Relaxed structures from a DFT study of these cases:
- an In dangling bond (backed by two As and one O) with added OH near the interface of HfO2 on In-terminated InAs(001)
- an In dangling bond (backed by two As and one O) near the interface of HfO2 on In-terminated InAs(001)

They can include metastable forms and reference structures, such as a clean host or a free molecule. Learned potentials proposed many of the starting structures, and made any amorphous part.

A periodic cell (As40H2Hf42In48O96), relaxed in r2SCAN:
228
Lattice="12.2171 0 0 0 12.2171 0 -0.5656 0.4822 28.2393" pbc="T T T"
O 0.883 0.735 0.042
In 12.053 2.751 0.247
In 5.912 3.256 0.214
In 8.628 6.884 0.425
In 9.309 11.905 0.44
In 2.881 0.114 0.709
In 2.775 6.529 0.767
As 10.676 7.975 1.614
As 1.217 4.636 1.712
As 7.376 4.901 1.718
As 7.366 10.795 1.777
As 10.375 1.621 1.853
As 4.57 1.679 1.93
As 4.541 8.041 1.872
As 1.32 10.7 2.022
In 11.914 6.234 3.207
In 9.029 9.299 3.248
In 2.898 3.247 3.253
In 8.861 3.299 3.275
In 5.982 0.111 3.434
In 12.009 0.136 3.364
In 5.902 6.344 3.373
In 2.9 9.286 3.509
As 1.353 1.721 4.812
As 10.444 4.746 4.828
As 1.271 7.69 4.841
As 7.449 1.733 4.896
As 4.342 4.794 4.85
As 7.489 7.841 4.859
As 10.444 10.854 4.876
As 4.422 10.863 4.976
In 12.029 3.232 6.337
In 12.006 9.296 6.343
In 2.836 0.203 6.39
In 8.958 0.178 6.415
In 5.867 3.253 6.373
In 2.802 6.256 6.423
In 8.952 6.282 6.382
In 5.962 9.325 6.443
As 4.327 1.749 7.926
As 10.52 1.703 7.893
As 7.38 4.799 7.902
As 4.363 7.802 7.91
As 10.482 7.798 7.914
As 1.339 10.819 7.876
As 1.259 4.768 7.963
As 7.464 10.86 7.988
In 8.979 3.282 9.34
In 5.842 0.178 9.408
In 12.013 12.324 9.386
In 2.806 3.263 9.478
In 5.859 6.308 9.47
In 11.986 6.336 9.51
In 2.856 9.32 9.46
In 8.983 9.28 9.501
As 7.425 1.76 10.8
As 1.241 1.689 10.92
As 10.385 4.826 10.977
As 4.276 4.859 11.016
As 7.39 7.796 11.047
As 10.63 10.724 10.988
As 4.393 10.831 10.985
As 1.306 7.863 11.068
In 8.959 12.337 12.149
In 5.976 3.354 12.325
In 11.901 3.23 12.4
In 2.774 12.361 12.39
In 8.888 6.295 12.629
In 5.911 9.342 12.615
In 2.772 6.364 12.664
In -0.061 9.367 12.794
As 4.429 1.738 13.637
As 10.208 1.718 13.754
As 7.627 10.94 13.879
As 1.188 4.649 14.039
As 7.323 4.707 14.159
As 10.494 7.707 14.225
As 4.267 7.974 14.206
As 1.467 11.074 14.265
In 5.885 12.442 15.124
In 3.035 3.208 15.234
In 11.79 0.452 15.343
In 8.502 2.722 15.528
In 5.587 6.13 15.522
In 9.263 9.649 15.549
In 11.465 5.579 15.551
In 3.213 9.768 15.966
O 3.903 4.929 16.061
O 10.969 10.84 16.069
O 10.018 4.164 16.161
O 5.075 10.872 16.187
O 6.688 1.725 16.442
O 2.676 1.714 16.569
O -0.172 2.041 16.78
O 7.574 9.305 16.793
H 7.75 8.399 17.113
O 9.417 1.69 17.219
O 1.56 9.254 17.314
O 10.827 8.362 17.585
O 11.754 5.379 17.705
O 5.599 6.33 17.684
O 8.341 6.674 17.71
Hf -0.309 10.092 17.738
Hf 10.684 3.242 17.848
O 4.177 9.064 17.799
Hf 1.432 1.703 18.009
Hf 3.851 5.272 18.076
Hf 5.83 10.304 18.066
Hf 5.857 1.823 18.291
O 4.67 3.341 18.287
O 0.758 11.951 18.257
O 4.988 12.264 18.442
Hf 10.191 6.733 18.536
O 2.258 3.911 18.55
O 7.572 11.403 18.617
O 2.287 6.536 18.677
O 10.131 10.886 18.662
Hf 9.114 0.491 18.851
O 9.695 4.616 19.15
Hf 6.987 6.784 19.109
Hf 2.619 8.673 19.058
O 0.092 3.104 19.205
O 6.882 8.843 19.246
O 7.567 2.027 19.299
Hf 0.761 5.177 19.442
O 2.597 1.264 19.634
O 10.035 2.147 19.673
O 0.438 9.631 19.669
O 2.894 10.582 19.729
Hf 8.652 9.961 19.802
O 9.057 7.777 19.929
O 11.757 6.875 19.97
O 7.21 5.047 20.126
O 4.356 5.092 20.052
O 4.379 7.865 20.148
Hf 3.445 3.201 20.238
O 5.347 10.447 20.17
O 5.036 1.89 20.404
Hf 8.466 3.494 20.362
Hf 1.231 11.515 20.373
Hf 4.266 12.099 20.391
O 11.733 12.536 20.572
O 9.016 11.859 20.808
O 2.135 4.934 20.988
Hf 11.553 2.381 21.116
O 1.864 7.875 21.086
Hf -0.039 8.427 21.264
O 10.245 9.545 21.282
O -0.288 4.541 21.398
Hf 3.482 6.514 21.413
Hf 5.656 8.92 21.438
O 6.894 7.28 21.515
O 7.706 9.76 21.743
O 1.273 2.534 21.778
O 2.673 12.179 21.792
O 5.839 12.339 21.859
O 9.739 3.227 22.018
Hf 8.896 7.936 22.049
O 6.983 3.27 22.056
O 8.891 5.832 22.065
Hf 10.608 11.516 22.116
O 0.429 10.468 22.169
O 3.745 2.927 22.273
Hf 6.916 5.289 22.382
O 5.011 5.606 22.522
Hf 5.511 1.94 22.575
O 11.229 1.176 22.73
O 10.879 7.438 22.66
O 4.248 8.076 22.736
Hf 10.582 5.096 22.83
Hf 1.438 4.475 22.886
Hf 7.178 11.413 23.14
Hf 2.335 1.446 23.195
O 5.603 10.121 23.195
O 2.746 5.891 23.32
O 9.068 12.259 23.458
O 0.111 5.642 23.843
Hf 9.858 1.954 23.992
O 8.629 8.041 24.009
O 4.095 1.045 24.071
O 6.708 1.062 24.069
O 11.127 3.516 24.143
O 10.873 10.621 24.061
O 1.051 0.423 24.35
O 1.9 3.153 24.308
O 6.865 5.347 24.385
Hf 4.543 6.144 24.436
Hf 0.758 10.59 24.373
Hf 4.298 9.259 24.517
O 9.854 5.739 24.701
O 0.413 8.586 24.698
O 2.775 10.581 24.697
Hf 10.621 7.833 24.823
O 8.406 3.036 24.887
O 5.784 7.824 25.047
O 7.772 10.527 24.95
O 3.219 7.659 25.245
O 4.157 4.531 25.417
O 10.66 0.959 25.54
Hf 9.62 11.212 25.646
Hf 11.617 4.817 25.727
Hf 7.492 8.587 25.727
Hf 7.012 1.829 25.93
Hf 8.284 4.874 25.91
O 5.073 10.44 26.032
Hf 3.929 12.242 25.976
Hf 1.386 7.377 26.1
O 9.735 9.144 26.054
O 1.408 5.345 26.18
Hf 0.361 1.002 26.293
Hf 2.557 3.661 26.286
O 11.56 6.826 26.266
O 0.263 11.112 26.327
O 2.448 1.438 26.508
O 8.225 0.495 26.632
O 0.301 3.131 26.574
O 8.115 6.76 26.628
O 5.289 1.262 26.668
O 6.93 3.635 26.977
O 10.059 4.336 26.979
H 2.928 6.724 27.418
O 1.042 8.459 27.742
O 6.936 8.904 27.667
O 10.103 11.195 27.663
O 3.517 11.481 27.839
O 3.392 4.065 27.983
In -0.39 10.02 28.163
In 5.189 10.108 28.201

A periodic cell (As40H2Hf42In48O96), relaxed in r2SCAN:
228
Lattice="12.2171 0 0 0 12.2171 0 -0.5656 0.4822 28.2393" pbc="T T T"
O 0.874 0.734 0.036
In 12.041 2.759 0.245
In 5.897 3.261 0.218
In 8.621 6.885 0.414
In 9.292 11.906 0.45
In 2.86 0.114 0.729
In 2.763 6.527 0.765
As 10.673 7.963 1.612
As 1.217 4.629 1.717
As 7.38 4.897 1.714
As 7.361 10.787 1.79
As 10.377 1.618 1.855
As 4.566 1.675 1.932
As 4.538 8.032 1.868
As 1.311 10.689 2.031
In 11.919 6.23 3.214
In 2.904 3.245 3.264
In 8.867 3.298 3.28
In 9.036 9.287 3.256
In 5.984 0.113 3.443
In 12.012 0.135 3.373
In 5.913 6.342 3.374
In 2.907 9.281 3.514
As 1.369 1.708 4.82
As 10.459 4.734 4.834
As 1.288 7.678 4.845
As 7.467 1.724 4.901
As 4.363 4.787 4.852
As 7.506 7.824 4.869
As 10.46 10.838 4.879
As 4.438 10.851 4.982
In 12.05 3.222 6.347
In 2.858 0.191 6.402
In 8.977 0.161 6.42
In 5.893 3.251 6.38
In 2.829 6.249 6.429
In 8.971 6.263 6.4
In 12.03 9.286 6.351
In 5.987 9.319 6.453
As 4.361 1.738 7.927
As 10.553 1.673 7.893
As 7.418 4.767 7.928
As 4.406 7.781 7.916
As 10.51 7.784 7.92
As 1.377 10.794 7.887
As 1.293 4.754 7.965
As 7.493 10.849 8.002
In 5.884 0.185 9.422
In 9.015 3.228 9.362
In -0.169 12.3 9.394
In 2.846 3.252 9.481
In -0.189 6.328 9.513
In 5.904 6.294 9.491
In 2.912 9.302 9.472
In 9.011 9.258 9.514
As 1.296 1.66 10.917
As 7.466 1.727 10.858
As 4.321 4.833 11.026
As 10.446 4.782 10.959
As 10.665 10.704 10.995
As 4.445 10.83 10.992
As 1.375 7.832 11.067
As 7.433 7.779 11.071
In 8.994 12.28 12.215
In -0.242 3.206 12.399
In 6.01 3.349 12.371
In 2.841 12.366 12.41
In 8.933 6.217 12.608
In 5.977 9.371 12.636
In 2.824 6.324 12.689
In 0.021 9.366 12.769
As 4.526 1.68 13.692
As 10.228 1.739 13.741
As 7.794 10.811 14.007
As 1.307 4.561 14.052
As 10.652 7.584 14.103
As 7.321 4.77 14.194
As 4.306 7.97 14.188
As 1.495 11.088 14.268
In 6.021 12.355 15.134
In 11.751 0.412 15.324
In 3.236 3.244 15.293
In 8.506 2.77 15.495
In 11.564 5.507 15.504
H 6.782 9.07 15.63
In 5.929 6.506 15.667
In 9.371 9.18 15.718
In 3.199 9.716 15.929
O 10.988 10.769 16.021
O 10.078 4.15 16.136
O 4.033 5.012 16.055
O 7.306 8.385 16.073
O 5.176 10.78 16.203
O 6.682 1.712 16.447
O 2.749 1.754 16.614
O -0.163 2.001 16.78
O 9.406 1.705 17.174
O 1.494 9.221 17.298
O 10.609 8.412 17.473
O 11.771 5.401 17.683
O 8.384 6.445 17.73
Hf -0.311 10.16 17.709
Hf 10.697 3.221 17.826
O 5.604 6.408 17.764
O 4.088 9.061 17.794
Hf 1.451 1.718 17.997
Hf 3.878 5.31 18.026
Hf 5.675 10.335 18.169
O 0.741 11.935 18.235
Hf 5.819 1.819 18.266
O 4.687 3.377 18.284
O 2.265 3.927 18.531
Hf 10.191 6.698 18.496
O 7.546 11.352 18.451
O 4.911 12.273 18.471
O 10.108 10.895 18.627
O 2.282 6.547 18.677
Hf 9.06 0.493 18.773
O 6.925 8.903 19.046
Hf 7.066 6.816 19.098
Hf 2.536 8.673 19.064
O 0.098 3.103 19.192
O 9.744 4.585 19.171
O 7.534 2.003 19.269
Hf 0.76 5.181 19.422
O 10.016 2.111 19.633
O 2.563 1.27 19.654
O 0.417 9.622 19.652
O 2.87 10.594 19.727
Hf 8.627 9.97 19.76
O 11.74 6.898 19.93
O 9.024 7.771 19.886
O 4.35 5.118 20.047
O 7.221 5.047 20.119
Hf 3.459 3.249 20.212
O 4.323 7.93 20.18
O 5.318 10.462 20.232
Hf 8.452 3.478 20.326
O 5.018 1.899 20.401
Hf 1.202 11.511 20.38
Hf 4.215 12.131 20.436
O 11.712 12.534 20.558
O 8.966 11.86 20.733
O 2.123 4.924 20.975
Hf 11.526 2.39 21.09
O 1.82 7.865 21.093
Hf -0.076 8.431 21.257
O 10.204 9.55 21.25
O -0.307 4.561 21.378
Hf 3.456 6.517 21.399
O 6.864 7.305 21.458
Hf 5.598 8.918 21.494
O 7.659 9.771 21.716
O 1.215 2.536 21.807
O 2.628 12.173 21.811
O 5.788 12.354 21.885
O 9.713 3.242 21.983
O 6.961 3.271 22.045
Hf 8.864 7.962 22.031
O 8.861 5.867 22.068
Hf 10.555 11.528 22.078
O 0.39 10.462 22.151
O 3.71 2.931 22.258
Hf 6.895 5.289 22.343
O 4.995 5.625 22.507
Hf 5.48 1.963 22.587
O 10.849 7.452 22.644
O 11.179 1.18 22.699
Hf 10.554 5.108 22.806
O 4.215 8.069 22.771
Hf 1.407 4.479 22.872
Hf 2.3 1.463 23.204
O 5.565 10.124 23.227
Hf 7.135 11.425 23.158
O 2.725 5.89 23.302
O 9.019 12.278 23.398
O 0.079 5.65 23.829
Hf 9.828 1.957 23.975
O 8.596 8.065 23.988
O 10.831 10.644 24.035
O 4.064 1.065 24.077
O 6.673 1.066 24.084
O 11.09 3.524 24.119
O 1.007 0.431 24.34
O 1.87 3.169 24.307
O 6.845 5.353 24.356
Hf 4.522 6.154 24.422
Hf 0.714 10.599 24.362
Hf 4.255 9.265 24.553
O 9.826 5.747 24.681
O 0.376 8.594 24.694
O 2.734 10.589 24.71
Hf 10.588 7.833 24.81
O 8.377 3.037 24.875
O 7.754 10.546 24.956
O 5.756 7.828 25.059
O 3.185 7.656 25.252
O 4.129 4.54 25.401
O 10.628 0.962 25.521
Hf 11.583 4.817 25.712
Hf 7.466 8.597 25.725
Hf 9.607 11.216 25.657
Hf 6.996 1.836 25.94
Hf 8.253 4.883 25.887
O 9.712 9.147 26.043
O 5.046 10.446 26.047
Hf 3.906 12.26 25.985
Hf 1.349 7.379 26.1
O 1.373 5.347 26.178
Hf 0.334 1.009 26.288
Hf 2.535 3.672 26.28
O 11.527 6.827 26.256
O 0.206 11.114 26.311
O 2.419 1.447 26.487
O 8.21 0.5 26.64
O 0.263 3.13 26.564
O 8.095 6.77 26.611
O 5.269 1.274 26.677
O 6.907 3.649 26.967
O 10.028 4.344 26.961
H 2.897 6.722 27.409
O 1.018 8.46 27.742
O 6.926 8.912 27.665
O 10.08 11.192 27.669
O 3.497 11.496 27.845
O 3.379 4.067 27.974
In -0.409 10.02 28.17
In 5.174 10.116 28.214

A periodic cell (As40H2Hf42In48O96), relaxed in r2SCAN:
228
Lattice="12.2171 0 0 0 12.2171 0 -0.5656 0.4822 28.2393" pbc="T T T"
O 0.882 0.735 0.044
In 12.046 2.751 0.248
In 5.906 3.253 0.213
In 8.62 6.88 0.423
In 9.299 11.902 0.439
In 2.871 0.106 0.722
In 2.767 6.524 0.767
As 10.669 7.967 1.615
As 1.212 4.63 1.714
As 7.371 4.894 1.718
As 7.361 10.789 1.78
As 10.37 1.615 1.852
As 4.565 1.674 1.931
As 4.536 8.035 1.871
As 1.309 10.689 2.027
In 11.907 6.226 3.209
In 2.892 3.239 3.256
In 8.855 3.291 3.276
In 9.022 9.288 3.252
In 5.975 0.104 3.436
In 12 0.129 3.367
In 5.896 6.335 3.374
In 2.894 9.275 3.511
As 1.348 1.71 4.814
As 10.44 4.734 4.828
As 1.267 7.678 4.842
As 7.445 1.722 4.897
As 4.338 4.785 4.852
As 7.483 7.827 4.862
As 10.439 10.843 4.877
As 4.417 10.852 4.977
In 12.023 3.22 6.34
In 12.003 9.285 6.344
In 2.831 0.189 6.393
In 8.951 0.163 6.418
In 5.863 3.242 6.374
In 2.796 6.243 6.425
In 8.946 6.264 6.387
In 5.954 9.313 6.446
As 4.324 1.736 7.925
As 10.518 1.685 7.894
As 7.38 4.776 7.91
As 4.357 7.788 7.913
As 10.48 7.783 7.911
As 1.339 10.801 7.879
As 1.254 4.754 7.966
As 7.459 10.844 7.99
In 5.836 0.164 9.408
In 8.974 3.251 9.35
In 12.01 12.305 9.387
In 2.802 3.247 9.478
In 5.856 6.292 9.47
In 11.982 6.324 9.512
In 2.852 9.301 9.471
In 8.98 9.26 9.5
As 7.425 1.724 10.815
As 1.244 1.666 10.919
As 4.274 4.841 11.015
As 10.383 4.806 10.973
As 7.385 7.781 11.045
As 10.624 10.706 10.985
As 4.394 10.816 10.988
As 1.294 7.851 11.079
In 8.941 12.283 12.178
In 5.967 3.327 12.321
In 11.906 3.211 12.391
In 2.776 12.343 12.398
In 8.868 6.26 12.62
In 5.949 9.366 12.619
In 2.774 6.351 12.662
In -0.085 9.356 12.806
As 4.453 1.693 13.647
As 10.192 1.713 13.737
As 1.212 4.612 14.028
As 7.735 10.832 13.961
As 7.306 4.688 14.157
As 10.485 7.654 14.213
As 4.272 7.98 14.192
As 1.444 11.067 14.266
In 5.948 12.384 15.095
In 3.071 3.188 15.227
In 11.75 0.442 15.335
In 8.494 2.709 15.522
In 11.476 5.537 15.518
In 5.583 6.134 15.512
In 9.358 9.383 15.883
H 6.844 9.479 15.851
In 3.186 9.757 15.958
O 10.029 4.136 16.149
O 3.903 4.925 16.059
O 10.978 10.828 16.085
O 5.044 10.864 16.175
O 6.684 1.703 16.433
O 2.687 1.722 16.584
O 7.304 9.348 16.694
O -0.175 2.023 16.784
O 9.412 1.681 17.216
O 1.524 9.241 17.323
O 10.662 8.446 17.519
O 11.759 5.402 17.684
O 5.6 6.334 17.668
O 8.399 6.556 17.673
Hf 10.678 3.231 17.843
O 4.14 9.063 17.799
Hf -0.277 10.174 17.761
Hf 1.435 1.725 18.01
Hf 3.859 5.276 18.073
Hf 5.792 10.3 18.081
Hf 5.845 1.819 18.274
O 4.667 3.344 18.281
O 0.747 11.951 18.254
O 4.971 12.263 18.447
O 2.254 3.908 18.546
Hf 10.198 6.728 18.513
O 7.561 11.392 18.622
O 2.288 6.534 18.681
O 10.112 10.898 18.666
Hf 9.089 0.498 18.851
Hf 7.046 6.808 19.025
Hf 2.598 8.672 19.07
O 0.086 3.11 19.2
O 9.728 4.62 19.162
O 6.903 8.86 19.226
O 7.552 2.044 19.285
Hf 0.756 5.18 19.433
O 2.576 1.258 19.643
O 10.021 2.147 19.669
O 0.422 9.64 19.68
O 2.877 10.589 19.73
Hf 8.638 9.973 19.824
O 11.766 6.9 19.94
O 9.05 7.763 19.909
O 4.347 5.088 20.051
O 7.218 5.083 20.097
Hf 3.441 3.205 20.237
O 4.354 7.882 20.158
O 5.334 10.444 20.187
Hf 8.458 3.515 20.349
O 5.026 1.89 20.401
Hf 1.233 11.526 20.408
Hf 4.261 12.101 20.397
O 11.73 12.539 20.569
O 9.005 11.87 20.817
O 2.124 4.935 20.984
Hf 11.54 2.387 21.111
O 1.851 7.877 21.094
Hf -0.051 8.429 21.269
O 10.233 9.544 21.285
O -0.297 4.552 21.392
Hf 3.471 6.514 21.411
O 6.89 7.294 21.537
Hf 5.642 8.914 21.451
O 1.257 2.534 21.787
O 7.696 9.766 21.751
O 2.674 12.18 21.807
O 5.835 12.345 21.86
O 9.729 3.232 22.011
O 6.971 3.283 22.03
Hf 8.885 7.931 22.045
O 8.883 5.829 22.059
Hf 10.598 11.52 22.119
O 0.424 10.474 22.173
O 3.737 2.929 22.271
Hf 6.902 5.302 22.362
O 4.995 5.604 22.517
Hf 5.508 1.949 22.57
O 11.212 1.179 22.723
O 10.872 7.431 22.651
O 4.24 8.071 22.747
Hf 10.571 5.094 22.827
Hf 1.426 4.479 22.884
Hf 7.168 11.416 23.143
Hf 2.331 1.457 23.205
O 5.59 10.126 23.199
O 2.734 5.895 23.317
O 9.06 12.257 23.466
O 0.099 5.643 23.844
Hf 9.851 1.955 23.995
O 8.626 8.045 24.004
O 4.092 1.054 24.075
O 6.703 1.071 24.066
O 11.12 3.516 24.14
O 10.867 10.623 24.061
O 1.039 0.428 24.348
O 1.893 3.162 24.309
O 6.858 5.353 24.369
Hf 4.535 6.15 24.431
Hf 0.751 10.594 24.381
Hf 4.29 9.263 24.525
O 9.845 5.741 24.697
O 0.406 8.587 24.695
O 2.768 10.587 24.703
Hf 10.614 7.833 24.818
O 8.397 3.039 24.882
O 7.762 10.528 24.953
O 5.777 7.827 25.05
O 3.21 7.662 25.248
O 4.147 4.54 25.416
O 10.654 0.96 25.541
Hf 9.612 11.213 25.645
Hf 11.606 4.817 25.727
Hf 7.487 8.587 25.727
Hf 7.005 1.832 25.929
Hf 8.272 4.878 25.9
O 5.066 10.442 26.038
Hf 3.922 12.248 25.98
Hf 1.377 7.377 26.101
O 9.729 9.144 26.051
O 1.396 5.347 26.183
Hf 0.356 1.006 26.296
Hf 2.55 3.666 26.287
O 11.55 6.827 26.264
O 0.258 11.114 26.33
O 2.442 1.444 26.499
O 8.219 0.498 26.631
O 0.29 3.131 26.575
O 8.107 6.76 26.625
O 5.285 1.265 26.673
O 6.92 3.64 26.97
O 10.047 4.337 26.974
H 2.917 6.724 27.416
O 1.033 8.458 27.743
O 6.931 8.903 27.666
O 10.095 11.194 27.661
O 3.509 11.485 27.842
O 3.386 4.067 27.984
In -0.4 10.017 28.164
In 5.182 10.107 28.204

A periodic cell (As40H2Hf42In48O96), relaxed in r2SCAN:
228
Lattice="12.2171 0 0 0 12.2171 0 -0.5656 0.4822 28.2393" pbc="T T T"
O 0.915 0.758 0.068
In 12.068 2.778 0.238
In 5.91 3.238 0.2
In 8.614 6.9 0.411
In 9.311 11.913 0.429
In 2.869 0.098 0.789
In 2.763 6.539 0.767
As 10.669 7.967 1.608
As 1.214 4.645 1.717
As 7.37 4.9 1.699
As 10.381 1.633 1.832
As 7.379 10.808 1.784
As 4.571 1.688 1.942
As 4.535 8.046 1.869
As 1.286 10.672 2.036
In 2.896 3.254 3.248
In 11.902 6.234 3.205
In 9.035 9.297 3.238
In 8.857 3.301 3.254
In 5.979 0.112 3.436
In 11.996 0.143 3.352
In 5.899 6.338 3.355
In 2.893 9.278 3.513
As 1.352 1.717 4.793
As 10.437 4.738 4.817
As 4.344 4.792 4.837
As 1.264 7.681 4.839
As 7.493 7.832 4.833
As 7.452 1.734 4.886
As 10.444 10.85 4.864
As 4.42 10.857 4.97
In 12.032 3.227 6.315
In 12.001 9.293 6.332
In 2.829 0.198 6.373
In 8.957 0.169 6.395
In 5.859 3.244 6.357
In 2.796 6.238 6.406
In 8.938 6.269 6.365
In 5.973 9.312 6.413
As 4.316 1.742 7.912
As 10.52 1.696 7.86
As 1.266 4.745 7.949
As 7.366 4.789 7.888
As 4.384 7.775 7.866
As 10.479 7.778 7.89
As 1.333 10.818 7.86
As 7.466 10.849 7.962
In 8.974 3.266 9.3
In 5.843 0.168 9.372
In 2.884 9.301 9.387
In 12.011 12.337 9.364
In 2.8 3.243 9.483
In 5.826 6.271 9.466
In 11.981 6.309 9.48
In 8.975 9.255 9.466
As 7.409 1.761 10.762
As 1.22 1.689 10.933
As 10.388 4.781 10.936
As 10.62 10.719 10.934
As 4.394 10.81 10.93
As 4.264 4.821 11.046
As 1.373 7.813 10.977
As 7.376 7.767 11.009
In 8.929 12.322 12.087
In 5.999 3.336 12.347
In 2.806 12.356 12.337
In 11.882 3.232 12.441
In 8.903 6.271 12.561
In 5.871 9.291 12.557
In 0.051 9.383 12.626
In 2.685 6.278 12.687
As 4.431 1.705 13.643
As 10.185 1.645 13.74
As 7.543 10.949 13.806
As 10.664 7.692 13.969
As 1.027 4.694 14.148
As 7.409 4.642 14.168
As 4.244 7.911 14.166
As 1.516 11.047 14.207
In 2.906 3.159 15.143
In 9.442 9.699 15.105
In 5.817 12.375 15.184
In 11.828 0.403 15.286
In 5.594 6.048 15.424
In 8.495 2.542 15.586
In 11.115 5.632 15.669
In 3.185 9.673 15.935
O 3.863 4.878 15.953
O 11.069 10.771 16.024
O 10.056 3.903 16.161
O 5.051 10.792 16.265
O 6.624 1.694 16.449
O 2.701 1.738 16.6
H 9.009 7.327 16.566
O 8.357 8.989 16.682
O -0.168 1.892 16.812
O 9.375 6.456 16.835
O 9.352 1.554 17.326
O 1.481 9.24 17.3
O 5.579 6.224 17.585
O 11.791 5.294 17.764
O 4.064 8.97 17.807
Hf -0.313 10.184 17.789
Hf 10.662 3.047 17.871
Hf 3.744 5.248 17.925
Hf 1.45 1.663 18.043
O 10.7 8.531 18.019
Hf 5.645 10.273 18.21
Hf 5.816 1.846 18.295
O 4.669 3.404 18.344
O 0.82 11.928 18.341
O 7.552 11.182 18.417
O 2.265 3.906 18.549
Hf 8.767 9.382 18.512
O 4.974 12.282 18.521
O 2.265 6.55 18.617
O 10.139 10.997 18.645
Hf 10.262 6.558 18.698
O 6.768 8.64 18.834
Hf 2.483 8.68 19.036
Hf 8.953 0.354 19.059
O 9.634 4.586 19.123
O 0.104 3.004 19.215
O 7.49 2.03 19.322
Hf 0.776 5.117 19.446
Hf 6.173 6.721 19.451
O 2.665 1.363 19.679
O 9.98 2.115 19.709
O 0.503 9.615 19.692
O 2.93 10.598 19.733
O 8.925 7.632 19.759
O 4.453 5.38 19.919
O -0.38 6.843 19.998
O 7.146 5.084 20.129
Hf 3.492 3.218 20.218
O 4.563 7.87 20.23
O 5.372 10.433 20.268
O 5.065 1.93 20.43
Hf 8.408 3.508 20.374
Hf 1.243 11.459 20.469
Hf 4.278 12.133 20.469
O 11.733 12.47 20.619
O 2.241 4.918 20.966
O 1.919 7.898 21.047
O 8.899 12.109 21.037
Hf 11.511 2.351 21.132
Hf -0.041 8.459 21.329
O 10.321 9.523 21.291
O -0.254 4.532 21.352
Hf 3.471 6.576 21.46
O 6.852 7.356 21.532
Hf 5.678 9.038 21.674
O 1.226 2.515 21.833
O 2.683 12.189 21.822
Hf 8.883 8.085 21.902
O 5.836 12.394 21.887
O 9.73 3.285 22
O 8.902 5.894 21.994
O 7.652 9.783 21.985
O 6.98 3.34 22.096
Hf 10.496 11.499 22.091
O 0.519 10.39 22.199
O 3.731 2.96 22.26
Hf 6.982 5.349 22.463
O 5.052 5.666 22.512
Hf 5.509 1.992 22.618
O 10.879 7.422 22.619
O 11.16 1.156 22.726
Hf 10.584 5.136 22.777
O 4.208 8.146 22.806
Hf 1.452 4.463 22.856
Hf 7.217 11.456 23.14
Hf 2.324 1.466 23.235
O 2.763 5.902 23.312
O 5.499 10.284 23.315
O 9.064 12.269 23.64
O 0.132 5.655 23.792
O 8.653 8.031 23.925
Hf 9.895 1.97 24.049
O 10.874 10.619 24.044
O 4.095 1.096 24.096
O 6.697 1.142 24.09
O 11.175 3.526 24.095
O 1.015 0.442 24.344
O 1.917 3.188 24.31
O 6.855 5.38 24.44
Hf 4.553 6.174 24.448
Hf 0.744 10.603 24.387
Hf 4.271 9.309 24.62
O 9.859 5.719 24.656
O 0.42 8.588 24.671
Hf 10.608 7.832 24.759
O 2.753 10.628 24.775
O 8.424 3.066 24.896
O 5.799 7.861 25.021
O 7.753 10.522 24.968
O 3.224 7.663 25.291
O 4.166 4.559 25.422
O 10.68 0.996 25.598
Hf 9.609 11.218 25.622
Hf 11.638 4.818 25.682
Hf 7.54 8.579 25.685
Hf 7.027 1.863 25.942
Hf 8.319 4.882 25.936
O 9.736 9.14 26.011
Hf 3.947 12.297 26.026
Hf 1.364 7.389 26.099
O 5.059 10.476 26.106
O 1.409 5.359 26.16
O 11.55 6.825 26.216
Hf 0.38 1.003 26.324
Hf 2.563 3.68 26.29
O 0.251 11.118 26.341
O 2.452 1.468 26.478
O 8.223 0.511 26.634
O 0.313 3.143 26.57
O 8.17 6.773 26.621
O 5.294 1.341 26.711
O 6.962 3.665 26.997
O 10.092 4.349 26.966
H 2.901 6.721 27.422
O 6.939 8.898 27.632
O 1.013 8.46 27.744
O 10.082 11.184 27.657
O 3.528 11.536 27.881
O 3.391 4.08 27.99
In -0.419 10.015 28.158
In 5.211 10.116 28.229
